Relaxed point defects in La2MgPtO6 (P21/c)

Each is one defect in a periodic cell, named by the atoms that it adds and removes. Nearby atoms may have rearranged, and its site needn't be the most stable one. Unless it was free, the lattice is the bulk crystal's, which may come from another functional.

One O vacancy (La16Mg8O47Pt8, charge +2), loosely relaxed in r2SCAN:
79
Lattice="-11.1775 0 0.0022 -5.5886 5.6421 -7.9158 -5.5886 -5.6421 -7.9158" pbc="T T T"
O -11.554 0.254 -13.879
La -14.022 -0.249 -13.843
O -17.202 0.121 -13.844
La -19.544 -0.292 -13.734
O -15.605 -1.625 -12.221
O -10.02 -1.624 -12.229
O -15.135 1.164 -12.193
O -9.557 1.181 -12.241
Pt -16.761 0.005 -11.875
Pt -11.173 0.018 -11.897
Mg -13.994 2.824 -11.858
O -12.801 -1.156 -11.557
O -18.414 -1.144 -11.581
O -17.921 1.626 -11.534
O -12.325 1.647 -11.534
O -14.467 -2.997 -9.87
O -8.814 -2.938 -9.886
La -16.847 -2.565 -9.928
La -11.189 -2.617 -9.922
O -16.303 -0.106 -9.905
O -10.767 -0.131 -9.923
La -8.351 0.233 -9.883
La -13.936 0.278 -9.946
O -14.435 2.743 -9.87
O -8.851 2.685 -9.886
La -16.821 3.038 -9.918
La -11.215 3.041 -9.853
O -12.413 -4.04 -8.308
O -6.718 -3.997 -8.266
O -12.799 -1.235 -8.302
O -7.219 -1.198 -8.271
O -12.418 1.589 -8.261
O -6.768 1.641 -8.271
O -12.793 4.436 -8.285
O -7.252 4.415 -8.278
Pt -13.964 -2.802 -7.932
Pt -8.369 -2.83 -7.925
Mg -16.76 0 -7.921
Mg -11.161 -0.004 -7.908
Pt -13.97 2.846 -7.902
Pt -8.392 2.802 -7.915
Mg -5.724 5.553 -7.919
O -9.532 -4.452 -7.564
O -9.995 -1.668 -7.606
O -9.562 1.186 -7.58
O -10 3.987 -7.559
O -15.592 -1.682 -7.543
O -15.151 1.225 -7.528
O -15.485 4.164 -7.49
O -13.508 -2.734 -5.967
La -8.446 -0.212 -5.958
O -7.91 2.928 -5.955
La -11.102 -3.048 -5.925
O -8.003 -2.69 -5.943
La -14.012 -0.22 -5.908
O -11.62 0.064 -5.902
O -6.039 0.059 -5.93
La -11.114 2.576 -5.922
La -5.526 2.568 -5.948
O -13.492 2.931 -5.938
La -5.678 -2.898 -5.812
O -10.008 -1.614 -4.277
O -4.383 -1.597 -4.287
O -9.551 1.174 -4.305
O -3.976 1.192 -4.309
Mg -13.965 -2.825 -3.961
Pt -5.569 0.002 -3.963
Mg -13.968 2.805 -3.952
Mg -8.382 2.823 -3.959
Pt -11.163 0.005 -3.926
O -7.147 -1.228 -3.661
O -12.768 -1.185 -3.583
O -12.333 1.626 -3.611
O -6.747 1.616 -3.628
La -8.266 0.162 -2.09
O -5.135 -0.102 -1.991
La -2.763 0.229 -1.999
O -10.665 -0.078 -1.935
Mg -5.585 -0.001 0.001

One La vacancy (La15Mg8O48Pt8, charge -3), loosely relaxed in r2SCAN:
79
Lattice="-11.1775 0 0.0022 -5.5886 5.6421 -7.9158 -5.5886 -5.6421 -7.9158" pbc="T T T"
O -17.24 0.112 -13.872
O -11.642 0.079 -13.866
La -19.605 -0.244 -13.848
La -14.034 -0.241 -13.732
O -15.28 1.27 -12.344
O -15.634 -1.625 -12.208
O -9.994 -1.625 -12.223
O -9.543 1.193 -12.245
Pt -16.803 0.022 -11.885
Pt -11.16 0.008 -11.902
Mg -13.98 -2.817 -11.838
Mg -8.389 -2.834 -11.845
Mg -13.975 2.704 -11.815
O -12.683 -1.292 -11.678
O -12.223 1.711 -11.7
O -18.404 -1.182 -11.535
O -17.953 1.645 -11.539
O -14.408 -3.063 -9.88
O -8.925 -2.929 -9.878
La -16.728 -2.481 -9.88
La -11.364 -2.455 -9.905
O -16.55 -0.057 -9.908
O -10.665 -0.03 -9.925
La -8.268 0.243 -9.877
O -8.884 2.707 -9.886
La -11.29 2.945 -9.894
La -16.734 2.978 -9.888
O -14.395 2.985 -9.864
O -12.348 -4.036 -8.284
O -6.757 -3.988 -8.305
O -6.8 1.649 -8.264
O -7.238 4.442 -8.272
O -12.711 -1.304 -8.151
O -7.223 -1.203 -8.227
O -12.802 4.453 -8.231
O -12.256 1.766 -8.088
Mg -11.236 0.028 -7.961
Pt -13.959 -2.857 -7.916
Pt -8.389 -2.832 -7.926
Mg -16.704 0.04 -7.941
Pt -13.971 2.835 -7.887
Pt -8.406 2.824 -7.91
Mg -11.156 5.622 -7.932
Mg -5.605 5.631 -7.928
O -15.152 -4.474 -7.56
O -9.523 -4.476 -7.566
O -15.581 -1.658 -7.58
O -9.967 -1.616 -7.558
O -9.543 1.181 -7.551
O -15.601 3.999 -7.541
O -9.988 4.015 -7.502
O -15.229 1.311 -7.422
La -11.143 -3.027 -5.993
O -7.929 -2.732 -5.954
La -14.019 -0.228 -6.047
La -5.55 -3.068 -5.945
O -13.518 -2.738 -5.947
La -8.434 -0.269 -5.926
O -11.639 0.105 -5.905
O -6.056 0.114 -5.933
La -11.13 2.565 -5.931
La -5.578 2.612 -5.88
O -13.512 2.916 -5.91
O -7.967 2.905 -5.945
O -4.385 -1.611 -4.401
O -10.013 -1.617 -4.325
O -3.944 1.149 -4.31
O -9.561 1.166 -4.308
Mg -2.8 -2.801 -3.959
Pt -5.564 -0.03 -3.969
Pt -11.182 -0.004 -3.936
O -7.184 -1.206 -3.652
O -12.782 -1.19 -3.575
O -6.749 1.573 -3.59
O -12.317 1.644 -3.544
O -10.717 -0.165 -1.976
O -5.102 -0.235 -2.002
La -8.337 0.133 -1.996
La -2.742 0.244 -1.98

One La vacancy (La15Mg8O48Pt8, charge -2, atomic moments summing to 0.9 μB), loosely relaxed in r2SCAN:
79
Lattice="-11.1775 0 0.0022 -5.5886 5.6421 -7.9158 -5.5886 -5.6421 -7.9158" pbc="T T T"
O -17.233 0.109 -13.856
O -11.635 0.084 -13.862
La -19.607 -0.24 -13.848
La -14.032 -0.243 -13.745
O -15.282 1.263 -12.33
O -15.631 -1.623 -12.202
O -9.993 -1.62 -12.218
O -9.557 1.189 -12.241
Pt -16.796 0.023 -11.878
Pt -11.167 0.006 -11.896
Mg -13.98 -2.819 -11.839
Mg -8.386 -2.833 -11.85
Mg -13.976 2.705 -11.813
O -12.676 -1.289 -11.68
O -12.23 1.704 -11.699
O -18.397 -1.176 -11.547
O -17.951 1.643 -11.541
O -14.4 -3.059 -9.877
O -8.909 -2.93 -9.879
La -16.728 -2.506 -9.886
La -11.344 -2.48 -9.91
O -16.543 -0.062 -9.916
O -10.674 -0.034 -9.927
La -8.276 0.242 -9.876
O -8.88 2.705 -9.883
La -11.285 2.944 -9.89
La -16.744 2.99 -9.886
O -14.391 2.979 -9.857
O -12.351 -4.036 -8.277
O -6.765 -3.989 -8.304
O -6.799 1.647 -8.266
O -7.236 4.444 -8.267
O -7.222 -1.206 -8.231
O -12.808 4.453 -8.215
O -12.706 -1.316 -8.149
O -12.261 1.766 -8.086
Mg -11.236 0.031 -7.962
Pt -13.957 -2.851 -7.92
Pt -8.389 -2.83 -7.927
Mg -16.705 0.037 -7.942
Pt -13.974 2.835 -7.887
Pt -8.403 2.827 -7.909
Mg -11.158 5.622 -7.926
O -15.15 -4.459 -7.565
O -9.526 -4.467 -7.567
O -15.578 -1.659 -7.587
O -9.966 -1.616 -7.561
O -9.541 1.184 -7.556
O -15.6 4.003 -7.545
O -9.984 4.017 -7.503
O -15.223 1.311 -7.444
La -11.146 -3.02 -5.985
O -13.527 -2.744 -5.951
O -7.938 -2.732 -5.956
La -14.024 -0.226 -6.038
La -5.556 -3.054 -5.942
La -8.431 -0.264 -5.926
O -11.639 0.097 -5.905
O -6.047 0.114 -5.934
La -11.13 2.567 -5.932
La -5.576 2.614 -5.884
O -13.517 2.918 -5.916
O -7.967 2.906 -5.944
O -4.385 -1.612 -4.392
O -10.012 -1.618 -4.319
O -9.566 1.166 -4.304
O -3.949 1.151 -4.308
Mg -2.802 -2.805 -3.958
Pt -5.564 -0.03 -3.97
Pt -11.183 -0.007 -3.938
O -7.181 -1.207 -3.656
O -12.78 -1.193 -3.578
O -12.319 1.64 -3.555
O -6.748 1.575 -3.594
O -10.72 -0.151 -1.978
O -5.113 -0.231 -2
La -8.332 0.131 -1.999
La -2.75 0.234 -1.983
Mg -0.016 -0.006 -0.011

One Pt vacancy (La16Mg8O48Pt7, charge -4), loosely relaxed in r2SCAN:
79
Lattice="-11.1775 0 0.0022 -5.5886 5.6421 -7.9158 -5.5886 -5.6421 -7.9158" pbc="T T T"
Mg -16.765 -0.007 -15.811
O -11.586 0.036 -13.986
O -17.326 0.082 -13.831
La -19.808 -0.315 -13.681
La -13.796 -0.247 -13.749
O -9.954 -1.811 -12.209
O -15.734 -1.713 -12.175
O -15.124 1.153 -12.241
O -9.376 1.239 -12.195
Pt -16.765 0.001 -11.872
O -12.975 -1.239 -11.55
O -17.796 1.715 -11.568
O -18.406 -1.151 -11.503
O -12.397 1.813 -11.538
La -11.255 -2.284 -10.121
La -13.718 0.318 -10.068
La -8.559 0.246 -9.993
La -11.218 2.954 -9.96
O -14.519 -3.039 -9.854
O -8.888 -2.913 -9.871
La -16.847 -2.516 -9.853
O -16.202 -0.081 -9.913
O -8.82 2.725 -9.885
O -14.459 2.802 -9.88
La -16.816 3.034 -9.864
O -10.767 -0.034 -9.76
O -6.817 -4.033 -8.376
O -12.299 -3.936 -8.326
O -12.871 -1.158 -8.298
O -7.262 -1.161 -8.316
O -6.802 1.613 -8.298
O -12.362 1.652 -8.261
O -12.764 4.403 -8.294
O -7.197 4.409 -8.339
Pt -13.97 -2.821 -7.914
Pt -8.382 -2.819 -7.916
Mg -16.766 0.009 -7.933
Mg -11.187 -0.014 -7.854
Pt -13.97 2.823 -7.915
Pt -8.382 2.821 -7.914
O -15.581 3.99 -7.566
O -15.072 -4.481 -7.53
O -9.5 -4.48 -7.514
O -15.641 -1.704 -7.504
O -9.948 -1.608 -7.452
O -15.178 1.241 -7.535
O -9.568 1.235 -7.491
O -9.961 4.032 -7.533
La -11.097 -3.125 -5.976
O -7.877 -2.727 -5.959
O -13.423 -2.602 -5.974
La -14.083 -0.245 -5.99
La -8.378 -0.23 -5.954
La -11.125 2.61 -5.964
O -11.7 0.145 -5.909
O -6.012 0.201 -5.93
La -5.549 2.687 -5.87
O -13.484 2.841 -5.948
O -7.943 2.919 -5.945
La -5.509 -3.353 -5.707
O -10.034 -1.625 -4.363
O -9.568 1.163 -4.356
O -4.442 -1.65 -4.275
O -3.88 1.046 -4.233
Mg -13.888 -2.797 -3.983
Mg -8.402 -2.745 -3.965
Pt -11.177 0.001 -3.956
Pt -5.588 0.001 -3.957
Mg -13.95 2.746 -3.947
Mg -8.465 2.799 -3.929
O -7.297 -1.044 -3.682
O -12.785 -1.162 -3.555
O -6.733 1.653 -3.638
O -12.318 1.627 -3.55
O -5.163 -0.2 -1.985
O -10.654 -0.144 -2.004
La -2.798 0.235 -1.964
La -8.271 0.245 -1.921
Mg -11.166 0.016 -0.058

One interstitial O atom (La16Mg8O49Pt8, charge -2), loosely relaxed in r2SCAN:
81
Lattice="-11.1775 0 0.0022 -5.5886 5.6421 -7.9158 -5.5886 -5.6421 -7.9158" pbc="T T T"
La -19.584 -0.198 -13.872
La -13.97 -0.196 -13.845
O -17.206 0.093 -13.833
O -11.606 0.112 -13.837
O -9.971 -1.592 -12.259
O -15.554 -1.6 -12.236
O -15.135 1.174 -12.211
O -9.482 1.188 -12.21
Mg -13.947 -2.803 -11.861
Mg -8.369 -2.788 -11.853
Pt -16.74 -0.01 -11.858
Pt -11.124 0.018 -11.868
Mg -13.934 2.788 -11.835
O -18.343 -1.199 -11.53
O -12.728 -1.175 -11.54
O -17.872 1.645 -11.516
O -12.3 1.617 -11.477
La -11.171 -2.653 -9.953
O -14.339 -2.865 -9.875
O -8.842 -2.936 -9.885
La -16.791 -2.72 -9.871
O -16.328 -0.135 -9.891
O -10.627 -0.076 -9.914
La -8.271 0.293 -9.949
O -14.417 2.672 -9.853
O -8.828 2.778 -9.884
La -13.929 0.113 -9.783
La -16.768 3.041 -9.842
La -11.228 3.014 -9.85
O -12.451 -1.369 -8.469
O -6.986 -4.208 -8.37
O -12.399 -4.16 -8.307
O -6.759 1.642 -8.269
O -12.72 4.382 -8.295
O -7.131 4.383 -8.256
O -7.639 -0.961 -8.182
O -12.418 1.55 -8.214
Mg -16.74 -5.582 -7.901
Pt -8.426 -2.817 -7.909
Pt -13.804 -2.721 -7.92
Mg -16.732 -0.167 -7.868
Mg -11.1 -0.022 -7.929
Pt -13.963 2.834 -7.892
Pt -8.36 2.824 -7.91
Mg -11.146 5.623 -7.902
O -5.57 -2.138 -7.807
O -14.723 -0.945 -7.707
O -15.5 4.104 -7.551
O -9.542 -4.485 -7.546
O -15.074 -4.345 -7.52
O -9.607 1.278 -7.529
O -9.956 4.02 -7.549
O -9.995 -1.66 -7.444
O -15.273 1.39 -7.447
La -8.446 -0.242 -5.951
La -5.551 2.62 -5.967
La -11.069 -3.061 -5.88
La -5.505 -3.021 -5.901
O -7.962 -2.766 -5.928
O -13.373 -2.601 -5.936
O -11.528 0.108 -5.912
O -6.063 0.122 -5.904
La -11.076 2.609 -5.916
O -13.473 2.92 -5.931
O -7.927 2.937 -5.94
La -13.904 -0.026 -5.818
O -4.327 -1.546 -4.313
O -9.577 1.236 -4.282
O -4.062 1.288 -4.282
O -9.942 -1.609 -4.244
Mg -13.919 -2.78 -3.977
Pt -11.134 -0.004 -3.931
Pt -5.582 0 -3.948
O -12.422 1.534 -3.67
O -7.137 -1.24 -3.564
O -6.796 1.577 -3.59
O -12.694 -1.221 -3.539
O -10.674 -0.056 -1.96
O -5.116 -0.126 -1.982
La -2.744 0.167 -1.954
La -8.276 0.245 -1.949

One interstitial O atom (La16Mg8O49Pt8, charge -1, atomic moments summing to 0.9 μB), loosely relaxed in r2SCAN:
81
Lattice="-11.1775 0 0.0022 -5.5886 5.6421 -7.9158 -5.5886 -5.6421 -7.9158" pbc="T T T"
La -19.576 -0.219 -13.869
La -13.967 -0.216 -13.832
O -17.189 0.083 -13.833
O -11.604 0.118 -13.837
O -15.566 -1.622 -12.204
O -9.978 -1.6 -12.247
O -15.121 1.164 -12.197
O -9.489 1.18 -12.209
Mg -13.928 -2.815 -11.863
Mg -8.375 -2.795 -11.855
Pt -16.737 -0.009 -11.857
Pt -11.135 0.015 -11.865
Mg -13.936 2.797 -11.837
O -18.344 -1.197 -11.535
O -12.747 -1.162 -11.522
O -17.868 1.645 -11.52
O -12.299 1.623 -11.489
La -16.756 -2.71 -9.965
La -8.295 0.293 -9.959
O -14.335 -2.9 -9.864
O -8.847 -2.925 -9.885
La -11.186 -2.613 -9.917
O -16.33 -0.141 -9.888
O -10.649 -0.076 -9.909
O -14.419 2.674 -9.858
O -8.818 2.767 -9.883
La -11.215 3.019 -9.851
La -16.773 3.076 -9.862
La -13.947 0.146 -9.801
O -6.891 -4.105 -8.374
O -12.547 -1.306 -8.412
O -12.351 -4.147 -8.306
O -6.741 1.673 -8.274
O -12.734 4.389 -8.28
O -7.148 4.418 -8.254
O -7.627 -0.957 -8.187
O -12.409 1.561 -8.232
Mg -16.733 -5.581 -7.904
Pt -13.796 -2.784 -7.908
Pt -8.413 -2.807 -7.914
Mg -11.111 -0.013 -7.922
Mg -5.656 -0.04 -7.898
Pt -13.962 2.824 -7.897
Pt -8.356 2.832 -7.908
Mg -11.129 5.618 -7.905
O -5.55 -1.999 -7.801
O -14.897 -1.18 -7.65
O -9.488 -4.504 -7.567
O -15.516 4.078 -7.551
O -15.077 -4.353 -7.506
O -10.023 -1.685 -7.488
O -15.211 1.306 -7.476
O -9.592 1.274 -7.534
O -9.958 4.01 -7.546
La -5.529 2.607 -5.96
La -11.058 -3.08 -5.884
O -7.944 -2.748 -5.932
O -13.367 -2.637 -5.932
La -8.454 -0.239 -5.944
O -11.541 0.115 -5.913
O -6.079 0.156 -5.901
La -11.085 2.609 -5.925
O -13.483 2.91 -5.933
O -7.909 2.944 -5.937
La -5.51 -3.054 -5.838
La -13.91 -0.067 -5.823
O -9.956 -1.613 -4.25
O -4.343 -1.572 -4.323
O -9.568 1.232 -4.277
O -4.021 1.249 -4.288
Mg -13.915 -2.786 -3.972
Pt -11.137 0.002 -3.935
Pt -5.573 -0.001 -3.95
O -12.395 1.562 -3.669
O -12.721 -1.193 -3.558
O -7.143 -1.227 -3.576
O -6.764 1.59 -3.575
O -5.1 -0.152 -1.986
O -10.671 -0.05 -1.966
La -8.263 0.23 -1.958
La -2.735 0.207 -1.945

One interstitial La atom (La17Mg8O48Pt8, charge +3), loosely relaxed in r2SCAN:
81
Lattice="-11.1775 0 0.0022 -5.5886 5.6421 -7.9158 -5.5886 -5.6421 -7.9158" pbc="T T T"
La -13.795 -0.564 -13.881
La -19.574 -0.161 -13.87
O -17.088 -0.131 -13.871
O -11.538 0.052 -13.863
O -10.002 -1.6 -12.189
O -15.619 -1.715 -12.136
O -9.543 1.132 -12.138
O -14.886 0.951 -12.034
Mg -19.55 -2.764 -11.871
Pt -16.706 -0.043 -11.874
Pt -11.169 -0.011 -11.861
O -17.79 1.721 -11.805
Mg -8.481 2.819 -11.824
O -12.785 -1.209 -11.606
O -18.369 -1.111 -11.594
O -12.267 1.666 -11.521
O -14.35 -2.884 -9.883
O -8.802 -2.847 -9.891
La -11.215 -2.651 -9.876
La -16.766 -2.547 -9.896
O -10.798 -0.181 -9.899
O -16.324 -0.058 -9.918
La -13.874 0.248 -9.905
La -8.404 0.193 -9.933
O -8.812 2.72 -9.901
O -14.441 2.764 -9.909
La -16.81 2.989 -9.934
La -11.208 3.117 -9.902
O -6.819 1.608 -8.377
O -6.724 -3.952 -8.294
O -12.383 1.707 -8.349
O -7.204 4.408 -8.252
O -12.814 4.47 -8.274
O -7.319 -1.132 -8.212
O -12.933 -1.089 -8.083
O -12.332 -3.892 -8.021
Pt -8.344 -2.817 -7.955
Mg -5.678 0.042 -7.988
Mg -11.177 0.182 -8.007
Pt -8.386 2.771 -7.956
Pt -13.994 2.873 -7.951
Mg -11.193 5.596 -7.964
Pt -14.086 -2.802 -7.921
O -9.322 -4.637 -7.769
O -15.144 -4.471 -7.701
O -15.726 -1.644 -7.666
O -9.518 1.151 -7.632
O -15.253 1.313 -7.639
O -9.988 3.952 -7.608
O -15.568 4.061 -7.592
O -10.058 -1.7 -7.509
La -12.065 -1.833 -6.007
O -11.749 0.394 -5.951
La -11.225 2.746 -5.951
O -7.929 2.754 -5.964
O -13.614 2.983 -5.962
La -10.18 -3.742 -5.898
La -5.514 -3.111 -5.917
O -14.099 -2.763 -5.915
O -7.936 -2.801 -5.935
La -8.382 -0.158 -5.946
La -14.515 -0.03 -5.93
O -5.95 0.179 -5.932
La -5.507 2.718 -5.939
O -10.063 -1.643 -4.43
O -4.516 -1.579 -4.238
O -9.543 1.141 -4.237
O -4.065 1.304 -4.213
Pt -11.201 0.065 -3.981
Mg -8.254 -2.759 -3.871
Pt -5.641 0.063 -3.915
Mg -8.388 2.774 -3.925
O -12.898 -1.103 -3.823
O -7.229 -1.115 -3.618
O -12.34 1.661 -3.565
O -6.786 1.653 -3.557
O -10.77 -0.191 -2.051
O -5.175 0.004 -1.977
La -8.387 0.239 -1.969
La -2.72 0.252 -2.016
Mg -11.178 -0.002 -0.063

One interstitial La atom (La17Mg8O48Pt8, charge +2, atomic moments summing to 1 μB), loosely relaxed in r2SCAN:
81
Lattice="-11.1775 0 0.0022 -5.5886 5.6421 -7.9158 -5.5886 -5.6421 -7.9158" pbc="T T T"
La -13.801 -0.544 -13.893
La -19.539 -0.158 -13.853
O -17.054 -0.132 -13.886
O -11.531 0.029 -13.864
O -9.999 -1.603 -12.184
O -15.606 -1.693 -12.121
O -14.897 0.985 -12.074
O -9.547 1.12 -12.136
Mg -19.544 -2.768 -11.88
Pt -16.699 -0.016 -11.891
Pt -11.174 -0.019 -11.861
O -17.794 1.741 -11.862
Mg -8.504 2.812 -11.818
O -12.794 -1.207 -11.615
O -18.361 -1.097 -11.595
O -12.275 1.655 -11.527
La -16.806 2.945 -9.958
O -14.345 -2.888 -9.883
O -8.804 -2.805 -9.92
La -16.776 -2.531 -9.882
O -10.835 -0.185 -9.887
O -16.322 0.015 -9.928
La -13.874 0.25 -9.924
La -8.438 0.159 -9.921
O -14.431 2.74 -9.907
O -8.828 2.668 -9.901
La -11.212 3.113 -9.911
La -11.188 -2.642 -9.844
O -6.538 -4.064 -8.367
O -6.826 1.612 -8.376
O -12.382 1.709 -8.361
O -7.19 4.384 -8.257
O -12.8 4.463 -8.284
O -7.315 -1.095 -8.222
O -12.3 -3.867 -7.994
Pt -8.31 -2.816 -7.979
O -13.041 -1.039 -8.033
Mg -5.686 0.056 -7.993
Mg -11.222 0.178 -7.971
Pt -8.392 2.764 -7.959
Mg -11.174 5.583 -7.972
Pt -14.089 -2.807 -7.913
Pt -13.985 2.868 -7.945
O -9.291 -4.666 -7.783
O -15.05 -4.541 -7.698
O -15.751 -1.667 -7.685
O -9.546 1.161 -7.62
O -15.264 1.323 -7.624
O -9.997 3.94 -7.62
O -15.555 4.036 -7.557
O -10.269 -1.541 -7.403
La -10.172 -3.684 -5.982
La -5.528 -3.151 -5.963
La -12.093 -1.81 -5.957
La -8.417 -0.199 -5.98
O -7.941 2.774 -5.965
O -13.586 3.005 -5.961
O -14.143 -2.767 -5.911
O -7.928 -2.788 -5.929
La -14.545 -0.053 -5.944
O -5.966 0.179 -5.935
O -11.851 0.439 -5.892
La -11.199 2.745 -5.936
La -5.521 2.716 -5.925
O -10.062 -1.635 -4.422
O -9.555 1.155 -4.269
O -4.542 -1.595 -4.25
O -4.064 1.305 -4.228
Pt -11.201 0.064 -3.963
Mg -8.26 -2.762 -3.882
Pt -5.641 0.063 -3.918
Mg -8.384 2.776 -3.924
O -12.889 -1.121 -3.749
O -7.228 -1.117 -3.612
O -12.333 1.666 -3.532
O -6.766 1.67 -3.548
O -10.686 -0.279 -2.066
O -5.161 0.008 -1.981
La -8.363 0.245 -1.972
La -2.666 0.286 -1.983
Mg -11.114 -0.054 -0.08

One interstitial Mg atom (La16Mg9O48Pt8, charge +2), loosely relaxed in r2SCAN:
81
Lattice="-11.1775 0 0.0022 -5.5886 5.6421 -7.9158 -5.5886 -5.6421 -7.9158" pbc="T T T"
La -13.892 -0.389 -13.861
La -19.637 -0.266 -13.868
O -11.595 0.089 -13.87
O -17.181 -0.178 -13.813
O -9.984 -1.588 -12.27
O -9.537 1.224 -12.289
O -15.606 -1.74 -12.143
O -15.028 0.986 -12.106
Mg -8.395 -2.807 -11.851
Pt -11.14 0.02 -11.906
Pt -16.736 -0.135 -11.814
Mg -13.933 2.843 -11.825
O -18.367 -1.229 -11.502
O -12.748 -1.192 -11.547
O -17.859 1.562 -11.545
O -12.301 1.651 -11.544
O -10.638 -0.102 -9.976
La -11.169 3.104 -9.964
O -8.859 -2.92 -9.853
La -16.812 -2.657 -9.853
La -11.216 -2.606 -9.925
O -16.32 -0.196 -9.863
La -8.264 0.24 -9.92
La -13.939 0.257 -9.921
O -8.783 2.721 -9.917
O -14.484 2.754 -9.911
La -16.856 3.104 -9.884
O -14.444 -2.955 -9.841
O -12.379 1.703 -8.387
O -12.785 -1.151 -8.315
O -6.75 1.638 -8.291
O -12.826 4.456 -8.281
O -12.325 -3.983 -8.215
O -6.826 -3.973 -8.201
O -7.302 -1.196 -8.184
Mg -11.091 0.283 -8.158
O -7.208 4.45 -8.234
Pt -13.991 2.842 -7.955
Mg -16.758 -5.618 -7.928
Pt -13.953 -2.807 -7.894
Pt -8.455 -2.83 -7.877
Mg -5.619 -0.012 -7.916
Pt -8.365 2.801 -7.939
Mg -11.188 5.588 -7.946
O -15.177 1.234 -7.599
O -9.492 1.185 -7.6
O -15.581 4.031 -7.586
O -9.988 3.957 -7.611
O -9.503 -4.555 -7.541
O -15.134 -4.401 -7.546
O -10.14 -1.661 -7.49
O -15.57 -1.626 -7.494
Mg -11.88 -1.449 -6.667
O -13.274 -2.588 -5.957
O -11.77 0.27 -5.952
La -5.555 2.638 -5.967
O -13.57 2.894 -5.964
O -7.935 2.858 -5.951
La -5.606 -3.053 -5.931
O -8.048 -2.787 -5.902
La -8.439 -0.221 -5.92
O -6.027 0.14 -5.921
La -11.175 2.671 -5.927
La -14.287 -0.079 -5.847
La -10.778 -3.589 -5.725
O -10.135 -1.67 -4.395
O -4.445 -1.607 -4.328
O -9.585 1.15 -4.317
O -4.082 1.281 -4.245
Mg -13.914 -2.802 -4.013
Pt -11.232 0.023 -3.971
Pt -5.631 0.02 -3.943
Mg -8.394 2.772 -3.929
O -7.227 -1.17 -3.634
O -12.848 -1.126 -3.586
O -12.375 1.63 -3.572
O -6.798 1.605 -3.563
O -10.754 -0.067 -2.011
O -5.149 -0.079 -1.99
La -8.346 0.231 -1.966
La -2.758 0.243 -1.945

One interstitial Mg atom (La16Mg9O48Pt8, charge +1, atomic moments summing to 1 μB), loosely relaxed in r2SCAN:
81
Lattice="-11.1775 0 0.0022 -5.5886 5.6421 -7.9158 -5.5886 -5.6421 -7.9158" pbc="T T T"
La -13.896 -0.385 -13.864
O -11.584 0.039 -13.872
La -19.599 -0.267 -13.843
O -17.153 -0.161 -13.832
O -9.974 -1.588 -12.257
O -9.55 1.22 -12.294
O -15.576 -1.704 -12.149
O -15.04 1.021 -12.14
Mg -8.387 -2.813 -11.852
Pt -11.14 0.01 -11.906
Pt -16.731 -0.104 -11.837
Mg -13.942 2.837 -11.836
O -17.882 1.563 -11.58
O -12.313 1.634 -11.557
O -18.358 -1.217 -11.527
O -12.739 -1.205 -11.537
O -10.653 -0.096 -9.969
La -11.167 3.085 -9.979
O -8.861 -2.892 -9.883
La -11.193 -2.583 -9.882
O -16.325 -0.126 -9.877
La -8.27 0.225 -9.924
La -13.937 0.257 -9.936
O -14.465 2.726 -9.91
O -8.791 2.687 -9.918
La -16.847 3.054 -9.921
O -14.431 -2.953 -9.839
La -16.81 -2.626 -9.83
O -12.365 1.701 -8.396
O -6.593 -4.067 -8.266
O -6.76 1.64 -8.297
O -12.809 4.441 -8.281
O -12.283 -3.96 -8.18
O -7.285 -1.166 -8.203
O -12.882 -1.095 -8.245
O -7.189 4.425 -8.24
Mg -11.104 0.257 -8.139
Mg -16.691 5.608 -7.952
Mg -11.169 5.567 -7.957
Pt -13.951 -2.816 -7.886
Pt -8.432 -2.829 -7.902
Mg -5.639 0.004 -7.924
Pt -13.978 2.831 -7.949
Pt -8.369 2.796 -7.941
O -9.476 -4.589 -7.572
O -15.037 -4.477 -7.556
O -15.193 1.241 -7.603
O -9.514 1.198 -7.587
O -9.988 3.949 -7.613
O -15.564 4 -7.563
O -15.606 -1.662 -7.527
O -10.313 -1.491 -7.391
Mg -11.994 -1.349 -6.548
La -5.631 -3.117 -5.986
La -8.477 -0.261 -5.953
La -5.57 2.662 -5.951
O -13.561 2.911 -5.959
O -7.943 2.873 -5.951
O -8.042 -2.795 -5.902
O -13.32 -2.6 -5.944
O -6.031 0.157 -5.922
O -11.9 0.372 -5.867
La -11.16 2.681 -5.916
La -10.745 -3.538 -5.842
La -14.383 -0.08 -5.849
O -10.145 -1.669 -4.409
O -4.484 -1.627 -4.348
O -9.595 1.156 -4.333
O -4.099 1.294 -4.247
Mg -13.93 -2.804 -4.011
Pt -11.24 0.023 -3.954
Pt -5.639 0.02 -3.939
Mg -8.389 2.769 -3.924
O -7.231 -1.176 -3.626
O -12.854 -1.135 -3.567
O -12.371 1.627 -3.505
O -6.782 1.617 -3.535
O -10.663 -0.192 -2.033
O -5.134 -0.095 -1.994
La -8.322 0.233 -1.962
La -2.708 0.278 -1.909
